Relaxed structures from a DFT study of TiCpCl2 adsorbed on Si-terminated C54-TiSi2(111)

They can include metastable forms and reference structures, such as a clean host or a free molecule. Learned potentials proposed many of the starting structures, and made any amorphous part.

A slab (C5Cl2H5Si48Ti25), relaxed in rev-vdW-DF2 with the first 30 atoms held:
85
Lattice="11.8869 0 0 -3.2621 11.4608 0 0 0 25" pbc="T T F"
Si 0.07 2.651 6
Si 6.014 2.651 6
Si 2.945 6.471 6
Si 8.889 6.471 6
Si -0.123 10.292 6
Si 5.82 10.292 6
Si 3.042 1.896 6.934
Si 8.986 1.896 6.934
Si -0.026 5.716 6.934
Si 5.917 5.716 6.934
Si 2.849 9.536 6.934
Si 8.792 9.536 6.934
Ti 5.072 0.384 7.256
Ti 11.016 0.384 7.256
Ti 2.004 4.204 7.256
Ti 7.947 4.204 7.256
Ti -1.065 8.024 7.256
Ti 4.879 8.024 7.256
Ti -0.968 3.448 8.19
Ti 4.975 3.448 8.19
Ti 1.907 7.269 8.19
Ti 7.85 7.269 8.19
Ti -1.162 11.089 8.19
Ti 4.782 11.089 8.19
Si 1.062 1.936 8.512
Si 7.005 1.936 8.512
Si 3.937 5.757 8.512
Si 9.88 5.757 8.512
Si 0.868 9.577 8.512
Si 6.812 9.577 8.512
Si 3.992 1.205 9.444
Si 3.781 8.866 9.435
Si 9.938 1.212 9.463
Si 0.935 5.034 9.458
Si 6.876 5.052 9.466
Si -2.134 8.849 9.457
Si 2.916 3.451 9.71
Si -0.138 7.278 9.715
Si 5.746 7.292 9.715
Si 2.726 11.105 9.708
Si 8.668 11.088 9.732
Si 8.859 3.466 9.763
Si 5.89 2.707 10.544
Si 8.82 6.539 10.493
Si 5.686 10.322 10.538
Si -0.042 2.704 10.557
Si 2.836 6.552 10.592
Si -0.256 10.338 10.553
Ti 2.002 1.187 11.126
Ti 4.868 4.996 11.066
Ti 1.788 8.84 11.091
Ti 7.75 8.822 11.139
Ti 7.933 1.186 11.157
Ti -1.054 5.014 11.159
Ti 4.91 0.387 11.868
Ti 10.907 0.442 11.899
Ti 1.874 4.219 11.884
Ti -1.145 8.085 11.88
Ti 7.775 4.226 12.045
Ti 4.715 8.065 11.977
Si 3.91 2.748 12.213
Si 9.799 2.729 12.225
Si 6.692 6.54 12.233
Si 3.631 10.372 12.238
Si 0.857 6.563 12.256
Si -2.303 10.376 12.255
Si 9.013 6.507 12.835
Si 6.2 2.342 12.917
Si 0.235 2.579 12.926
Si 3.208 6.201 12.945
Si 0.029 10.226 12.93
Si 5.962 10.286 12.887
Ti 5.142 4.441 14.155
Cl 5.822 7.058 14.409
Cl 7.652 4.334 14.599
H 3.208 2.092 14.862
H 2.164 4.552 15.205
C 3.708 2.937 15.33
C 3.154 4.233 15.52
C 5.001 2.921 15.921
H 5.67 2.066 15.978
C 4.098 5.013 16.235
C 5.235 4.21 16.484
H 3.98 6.058 16.51
H 6.139 4.528 16.997

A slab (C5Cl2H5Si48Ti25), relaxed in rev-vdW-DF2 with the first 30 atoms held:
85
Lattice="11.8869 0 0 -3.2621 11.4608 0 0 0 25" pbc="T T F"
Si 0.07 2.651 6
Si 6.014 2.651 6
Si 2.945 6.471 6
Si 8.889 6.471 6
Si -0.123 10.292 6
Si 5.82 10.292 6
Si 3.042 1.896 6.934
Si 8.986 1.896 6.934
Si -0.026 5.716 6.934
Si 5.917 5.716 6.934
Si 2.849 9.536 6.934
Si 8.792 9.536 6.934
Ti 5.072 0.384 7.256
Ti 11.016 0.384 7.256
Ti 2.004 4.204 7.256
Ti 7.947 4.204 7.256
Ti -1.065 8.024 7.256
Ti 4.879 8.024 7.256
Ti -0.968 3.448 8.19
Ti 4.975 3.448 8.19
Ti 1.907 7.269 8.19
Ti 7.85 7.269 8.19
Ti -1.162 11.089 8.19
Ti 4.782 11.089 8.19
Si 1.062 1.936 8.512
Si 7.005 1.936 8.512
Si 3.937 5.757 8.512
Si 9.88 5.757 8.512
Si 0.868 9.577 8.512
Si 6.812 9.577 8.512
Si 9.936 1.224 9.448
Si 3.996 1.207 9.457
Si 0.924 5.037 9.464
Si 6.87 5.035 9.453
Si 3.803 8.849 9.454
Si -2.154 8.861 9.458
Si 2.917 3.45 9.731
Si 8.857 3.454 9.725
Si -0.169 7.292 9.737
Si 5.796 7.28 9.732
Si 2.733 11.088 9.72
Si 8.646 11.099 9.73
Si -0.051 2.691 10.535
Si 5.895 2.703 10.539
Si 2.849 6.54 10.544
Si 8.775 6.53 10.501
Si -0.272 10.324 10.541
Si 5.704 10.349 10.549
Ti 2.003 1.185 11.129
Ti 7.934 1.184 11.103
Ti -1.088 5 11.139
Ti 4.864 4.999 11.118
Ti 1.8 8.842 11.134
Ti 7.739 8.812 11.124
Ti 4.98 0.474 11.863
Ti 10.85 0.456 11.908
Ti 1.884 4.257 11.901
Ti 7.782 4.263 11.887
Ti 4.725 8.092 11.891
Ti -1.17 8.069 12.018
Si 0.796 6.545 12.159
Si 3.821 2.742 12.26
Si 9.726 2.747 12.256
Si 6.646 6.566 12.265
Si -2.337 10.407 12.302
Si 3.64 10.397 12.27
Si 8.961 6.398 12.832
Si 6.161 2.604 12.906
Si 0.167 2.655 12.886
Si 3.105 6.399 12.913
Si 5.987 10.204 12.917
Si 0.053 10.362 12.873
H 2.35 1.345 14.681
Cl -0.693 7.839 14.694
Ti -1.838 9.865 14.813
Cl 7.944 9 15.143
C 2.154 0.586 15.435
H 0.88 11.037 15.662
H -0.02 0.869 15.868
C -0.167 11.11 15.946
C 0.913 0.349 16.077
C -0.834 10.292 16.896
C -2.18 10.734 16.986
H -0.394 9.464 17.447
H 8.929 10.288 17.597

A slab (C5Cl2H5Si48Ti25), relaxed in rev-vdW-DF2 with the first 30 atoms held:
85
Lattice="11.8869 0 0 -3.2621 11.4608 0 0 0 25" pbc="T T F"
Si 0.07 2.651 6
Si 6.014 2.651 6
Si 2.945 6.471 6
Si 8.889 6.471 6
Si -0.123 10.292 6
Si 5.82 10.292 6
Si 3.042 1.896 6.934
Si 8.986 1.896 6.934
Si -0.026 5.716 6.934
Si 5.917 5.716 6.934
Si 2.849 9.536 6.934
Si 8.792 9.536 6.934
Ti 5.072 0.384 7.256
Ti 11.016 0.384 7.256
Ti 2.004 4.204 7.256
Ti 7.947 4.204 7.256
Ti -1.065 8.024 7.256
Ti 4.879 8.024 7.256
Ti -0.968 3.448 8.19
Ti 4.975 3.448 8.19
Ti 1.907 7.269 8.19
Ti 7.85 7.269 8.19
Ti -1.162 11.089 8.19
Ti 4.782 11.089 8.19
Si 1.062 1.936 8.512
Si 7.005 1.936 8.512
Si 3.937 5.757 8.512
Si 9.88 5.757 8.512
Si 0.868 9.577 8.512
Si 6.812 9.577 8.512
Si 3.975 1.226 9.435
Si 0.923 5.026 9.444
Si 9.947 1.208 9.456
Si 6.869 5.033 9.463
Si -2.134 8.854 9.459
Si 3.807 8.872 9.466
Si 8.862 3.448 9.732
Si 2.919 3.465 9.708
Si -0.153 7.272 9.711
Si 2.677 11.113 9.714
Si 8.68 11.098 9.715
Si 5.791 7.287 9.763
Si 5.88 2.682 10.538
Si 2.823 6.528 10.544
Si 5.751 10.359 10.494
Si -0.063 2.697 10.553
Si 8.777 6.524 10.556
Si -0.232 10.372 10.587
Ti 1.982 1.198 11.094
Ti 7.944 1.182 11.138
Ti -1.067 5.007 11.126
Ti 1.799 8.816 11.066
Ti 4.864 5.006 11.156
Ti 7.763 8.833 11.159
Ti 10.933 0.444 11.88
Ti 1.842 4.205 11.868
Ti 7.838 4.263 11.898
Ti -1.193 8.04 11.887
Ti 4.912 0.426 11.976
Ti 4.706 8.047 12.044
Si 3.826 2.732 12.237
Si 6.729 6.549 12.225
Si 0.842 6.568 12.211
Si 3.624 10.36 12.23
Si 9.777 2.736 12.256
Si -2.221 10.382 12.255
Si 5.944 10.325 12.836
Si 0.221 2.584 12.931
Si 6.156 2.647 12.887
Si 3.133 6.16 12.916
Si 9.053 6.397 12.925
Si 0.129 10.036 12.939
Ti 2.074 8.264 14.147
Cl 2.751 10.883 14.405
Cl 4.58 8.159 14.601
H 0.352 5.77 14.932
H -0.94 8.126 15.092
C 0.745 6.684 15.374
C 0.062 7.925 15.464
C 2.012 6.833 15.995
H 2.766 6.059 16.11
C 0.901 8.842 16.145
H 0.67 9.884 16.351
C 2.106 8.174 16.474
H 2.96 8.612 16.982

A slab (C5Cl2H5Si48Ti25), relaxed in rev-vdW-DF2 with the first 30 atoms held:
85
Lattice="11.8869 0 0 -3.2621 11.4608 0 0 0 25" pbc="T T F"
Si 0.07 2.651 6
Si 6.014 2.651 6
Si 2.945 6.471 6
Si 8.889 6.471 6
Si -0.123 10.292 6
Si 5.82 10.292 6
Si 3.042 1.896 6.934
Si 8.986 1.896 6.934
Si -0.026 5.716 6.934
Si 5.917 5.716 6.934
Si 2.849 9.536 6.934
Si 8.792 9.536 6.934
Ti 5.072 0.384 7.256
Ti 11.016 0.384 7.256
Ti 2.004 4.204 7.256
Ti 7.947 4.204 7.256
Ti -1.065 8.024 7.256
Ti 4.879 8.024 7.256
Ti -0.968 3.448 8.19
Ti 4.975 3.448 8.19
Ti 1.907 7.269 8.19
Ti 7.85 7.269 8.19
Ti -1.162 11.089 8.19
Ti 4.782 11.089 8.19
Si 1.062 1.936 8.512
Si 7.005 1.936 8.512
Si 3.937 5.757 8.512
Si 9.88 5.757 8.512
Si 0.868 9.577 8.512
Si 6.812 9.577 8.512
Si 3.992 1.206 9.444
Si 3.782 8.867 9.435
Si 9.938 1.213 9.463
Si 0.934 5.034 9.459
Si 6.875 5.052 9.466
Si -2.134 8.849 9.456
Si 2.915 3.451 9.711
Si -0.139 7.278 9.715
Si 5.746 7.293 9.713
Si 2.725 11.106 9.708
Si 8.668 11.088 9.731
Si 8.859 3.467 9.763
Si 5.892 2.708 10.544
Si 8.82 6.54 10.494
Si 5.686 10.323 10.538
Si -0.042 2.704 10.556
Si 2.836 6.551 10.584
Si -0.256 10.337 10.553
Ti 2.001 1.187 11.126
Ti 4.867 4.996 11.067
Ti 1.789 8.838 11.096
Ti 7.75 8.823 11.137
Ti 7.933 1.186 11.157
Ti -1.056 5.012 11.159
Ti 4.91 0.385 11.869
Ti 10.906 0.443 11.897
Ti 1.876 4.22 11.889
Ti -1.149 8.086 11.88
Ti 7.774 4.228 12.045
Ti 4.72 8.068 11.975
Si 3.91 2.748 12.209
Si 9.796 2.729 12.226
Si 6.694 6.541 12.226
Si 3.632 10.372 12.238
Si 0.842 6.56 12.255
Si -2.305 10.377 12.256
Si 9.014 6.505 12.837
Si 6.2 2.341 12.916
Si 0.233 2.577 12.923
Si 3.192 6.224 12.935
Si 0.027 10.225 12.931
Si 5.962 10.289 12.887
Ti 5.143 4.451 14.144
Cl 5.817 7.072 14.4
Cl 7.643 4.346 14.604
H 3.557 1.885 14.991
H 2.122 4.16 15.024
C 3.881 2.835 15.409
C 3.124 4.036 15.429
C 5.12 3.086 16.05
C 3.891 5.032 16.085
H 5.919 2.366 16.205
H 3.592 6.065 16.243
C 5.127 4.451 16.467
H 5.944 4.96 16.971

A slab (C5Cl2H5Si48Ti25), relaxed in rev-vdW-DF2 with the first 30 atoms held:
85
Lattice="11.8869 0 0 -3.2621 11.4608 0 0 0 25" pbc="T T F"
Si 0.07 2.651 6
Si 6.014 2.651 6
Si 2.945 6.471 6
Si 8.889 6.471 6
Si -0.123 10.292 6
Si 5.82 10.292 6
Si 3.042 1.896 6.934
Si 8.986 1.896 6.934
Si -0.026 5.716 6.934
Si 5.917 5.716 6.934
Si 2.849 9.536 6.934
Si 8.792 9.536 6.934
Ti 5.072 0.384 7.256
Ti 11.016 0.384 7.256
Ti 2.004 4.204 7.256
Ti 7.947 4.204 7.256
Ti -1.065 8.024 7.256
Ti 4.879 8.024 7.256
Ti -0.968 3.448 8.19
Ti 4.975 3.448 8.19
Ti 1.907 7.269 8.19
Ti 7.85 7.269 8.19
Ti -1.162 11.089 8.19
Ti 4.782 11.089 8.19
Si 1.062 1.936 8.512
Si 7.005 1.936 8.512
Si 3.937 5.757 8.512
Si 9.88 5.757 8.512
Si 0.868 9.577 8.512
Si 6.812 9.577 8.512
Si 6.857 5.031 9.448
Si 3.996 1.21 9.454
Si 9.944 1.215 9.452
Si 0.928 5.028 9.457
Si -2.145 8.856 9.461
Si 3.79 8.869 9.456
Si 2.912 3.444 9.722
Si 8.861 3.457 9.733
Si -0.14 7.275 9.734
Si 5.767 7.297 9.748
Si 2.727 11.104 9.735
Si 8.675 11.097 9.725
Si -0.051 2.711 10.547
Si 5.889 2.701 10.537
Si 2.826 6.538 10.501
Si -0.237 10.343 10.54
Si 5.7 10.347 10.528
Si 8.765 6.538 10.557
Ti 1.987 1.184 11.115
Ti 7.937 1.194 11.126
Ti 4.847 4.997 11.111
Ti 1.799 8.821 11.144
Ti 7.744 8.837 11.144
Ti -1.084 5.017 11.153
Ti 4.918 0.438 11.894
Ti 10.902 0.48 11.872
Ti 7.803 4.232 11.905
Ti 1.851 4.254 11.887
Ti -1.189 8.107 11.872
Ti 4.788 8.091 12.078
Si 3.806 2.742 12.248
Si 6.746 6.516 12.155
Si 9.77 2.749 12.254
Si 0.725 6.57 12.281
Si -2.33 10.394 12.267
Si 3.622 10.403 12.26
Si 3.045 6.366 12.821
Si 0.215 2.605 12.916
Si 6.141 2.564 12.888
Si 9.117 6.406 12.923
Si -0.006 10.263 12.907
Si 5.94 10.393 12.877
H 8.136 3.994 14.721
Ti 7.348 7.057 14.732
Cl 5.046 7.805 14.675
Cl 8.218 9.095 15.219
C 7.862 4.79 15.412
H 5.637 4.647 15.483
C 6.555 5.11 15.84
H 9.852 5.687 15.93
C 8.772 5.677 16.058
C 6.651 6.177 16.779
C 8.021 6.514 16.921
H 5.817 6.661 17.281
H 8.42 7.309 17.544
